Relaxed surfaces of Ni4Al3Si (R3)

Miller indices refer to the conventional cell with roughly a = 6.5 Å, c = 7.7 Å. A slab's termination, or an adsorbate's site, needn't be the most stable one. Unless it was free, the lattice is the bulk crystal's, which may come from another functional.

A (10-11) slab (6 Al, 8 Ni and 2 Si atoms), relaxed in RPBE with the first 8 atoms held:
16
Lattice="4.6258 0 0 -0.0709 4.6253 0 0 0 21.8922" pbc="T T F"
Al 0.875 4.602 5.769
Ni 3.238 0.91 5.942
Si 3.109 3.166 6.51
Ni 0.853 2.276 6.65
Ni 4.411 4.479 7.999
Al 2.207 0.797 8.09
Al 4.522 2.205 8.943
Ni 2.192 3.149 9.027
Ni 3.101 0.868 10.438
Al 0.692 4.529 10.382
Si 3.018 3.104 11.235
Ni 0.757 2.182 11.267
Ni 4.334 4.43 12.625
Al 2.095 0.75 12.852
Ni 2.035 3.081 13.368
Al 4.336 2.164 13.547

A (10-11) slab (6 Al, 8 Ni and 2 Si atoms), relaxed in RPBE with the first 8 atoms held:
16
Lattice="4.6258 0 0 -0.0709 4.6253 0 0 0 21.8922" pbc="T T F"
Al 4.368 2.146 5.821
Ni 2.068 3.062 5.985
Al 2.125 0.729 6.547
Ni 4.359 4.415 6.767
Ni 0.797 2.205 8.083
Si 3.025 3.072 8.125
Ni 3.115 0.845 8.991
Al 0.692 4.534 9.027
Ni 2.203 3.169 10.378
Al 4.52 2.2 10.481
Al 2.207 0.821 11.267
Ni 4.439 4.463 11.351
Ni 0.876 2.29 12.743
Si 3.126 3.184 12.868
Ni 3.26 0.923 13.408
Al 0.895 4.616 13.594

A (10-11) slab with Cl added as an adsorbate (12 Al, 1 Cl, 16 Ni and 4 Si atoms), relaxed in RPBE with the first 16 atoms held:
33
Lattice="4.5549 4.6253 0 -4.6967 4.6253 0 0 0 21.8922" pbc="T T F"
Al -0.258 2.146 5.821
Al -0.329 6.771 5.821
Ni -2.558 3.062 5.985
Ni 2.068 3.062 5.985
Al -2.571 5.354 6.547
Al 2.055 5.354 6.547
Ni -0.267 4.415 6.767
Ni -0.338 9.04 6.767
Ni 0.797 2.205 8.083
Si -1.601 3.072 8.125
Si 3.025 3.072 8.125
Ni 0.726 6.83 8.083
Al -3.934 4.534 9.027
Al 0.692 4.534 9.027
Ni -1.582 5.47 8.991
Ni 3.044 5.47 8.991
Ni -2.414 3.169 10.36
Ni 2.209 3.163 10.372
Al -0.094 2.201 10.479
Al -0.167 6.815 10.464
Al -2.452 5.445 11.3
Al 2.15 5.425 11.278
Ni -0.246 9.076 11.343
Ni -0.148 4.465 11.434
Ni 0.878 2.293 12.731
Ni 0.815 6.896 12.685
Si -1.524 3.146 12.802
Si -1.579 7.782 12.855
Ni 3.229 5.54 13.39
Ni -1.451 5.517 13.483
Al -3.73 4.593 13.578
Al 0.949 4.613 13.743
Cl -0.144 4.902 15.66

A (10-11) slab with Cl added as an adsorbate (12 Al, 1 Cl, 16 Ni and 4 Si atoms), relaxed in RPBE with the first 16 atoms held:
33
Lattice="4.5549 4.6253 0 -4.6967 4.6253 0 0 0 21.8922" pbc="T T F"
Al -3.75 4.602 5.769
Al 0.875 4.602 5.769
Ni -1.458 5.535 5.942
Ni 3.167 5.535 5.942
Si -1.517 3.166 6.51
Si 3.109 3.166 6.51
Ni 0.853 2.276 6.65
Ni 0.782 6.901 6.65
Ni -0.215 4.479 7.999
Ni 4.411 4.479 7.999
Al -2.49 5.422 8.09
Al 2.136 5.422 8.09
Al -0.103 2.205 8.943
Al -0.174 6.831 8.943
Ni -2.433 3.149 9.027
Ni 2.192 3.149 9.027
Al -3.94 4.521 10.372
Al 0.683 4.533 10.376
Ni -1.601 5.481 10.423
Ni 3.028 5.507 10.413
Si 3.012 3.082 11.229
Ni 0.753 2.176 11.253
Si -1.646 3.108 11.291
Ni 0.654 6.814 11.341
Ni -0.269 4.446 12.613
Ni 4.316 4.43 12.582
Al -2.58 5.36 12.825
Al 2.046 5.362 12.792
Ni 2.038 3.079 13.349
Al -0.256 2.159 13.526
Ni -2.568 3.061 13.481
Al -0.387 6.796 13.696
Cl 0.886 7.157 15.559

A (10-11) slab with OH added as an adsorbate (12 Al, 1 H, 16 Ni, 1 O and 4 Si atoms), relaxed in RPBE with the first 16 atoms held:
34
Lattice="4.5549 4.6253 0 -4.6967 4.6253 0 0 0 21.8922" pbc="T T F"
Al -0.258 2.146 5.821
Al -0.329 6.771 5.821
Ni -2.558 3.062 5.985
Ni 2.068 3.062 5.985
Al -2.571 5.354 6.547
Al 2.055 5.354 6.547
Ni -0.267 4.415 6.767
Ni -0.338 9.04 6.767
Ni 0.797 2.205 8.083
Si -1.601 3.072 8.125
Si 3.025 3.072 8.125
Ni 0.726 6.83 8.083
Al -3.934 4.534 9.027
Al 0.692 4.534 9.027
Ni -1.582 5.47 8.991
Ni 3.044 5.47 8.991
Ni -2.415 3.168 10.361
Ni 2.21 3.163 10.373
Al -0.093 2.201 10.48
Al -0.169 6.815 10.463
Al -2.454 5.446 11.3
Al 2.149 5.422 11.279
Ni -0.245 9.077 11.341
Ni -0.143 4.466 11.436
Ni 0.882 2.299 12.734
Ni 0.815 6.9 12.68
Si -1.531 3.15 12.787
Si -1.571 7.788 12.861
Ni 3.236 5.554 13.386
Ni -1.457 5.519 13.477
Al -3.731 4.596 13.582
Al 0.963 4.624 13.762
O 0.005 4.863 15.256
H -0.37 4.087 15.7

A (10-11) slab with OH added as an adsorbate (12 Al, 1 H, 16 Ni, 1 O and 4 Si atoms), relaxed in RPBE with the first 16 atoms held:
34
Lattice="4.5549 4.6253 0 -4.6967 4.6253 0 0 0 21.8922" pbc="T T F"
Al -3.75 4.602 5.769
Al 0.875 4.602 5.769
Ni -1.458 5.535 5.942
Ni 3.167 5.535 5.942
Si -1.517 3.166 6.51
Si 3.109 3.166 6.51
Ni 0.853 2.276 6.65
Ni 0.782 6.901 6.65
Ni -0.215 4.479 7.999
Ni 4.411 4.479 7.999
Al -2.49 5.422 8.09
Al 2.136 5.422 8.09
Al -0.103 2.205 8.943
Al -0.174 6.831 8.943
Ni -2.433 3.149 9.027
Ni 2.192 3.149 9.027
Al -3.945 4.532 10.376
Al 0.686 4.518 10.373
Ni -1.599 5.507 10.411
Ni 3.023 5.479 10.423
Si -1.614 3.079 11.233
Ni 0.714 2.184 11.347
Si 2.983 3.109 11.286
Ni 0.678 6.803 11.255
Ni -0.311 4.434 12.579
Ni 4.356 4.452 12.619
Al -2.575 5.357 12.779
Al 2.041 5.363 12.824
Ni -2.592 3.081 13.353
Ni 2.067 3.06 13.461
Al -0.33 6.788 13.529
Al -0.322 2.167 13.711
O 0.803 2.445 15.121
H 0.595 3.204 15.691
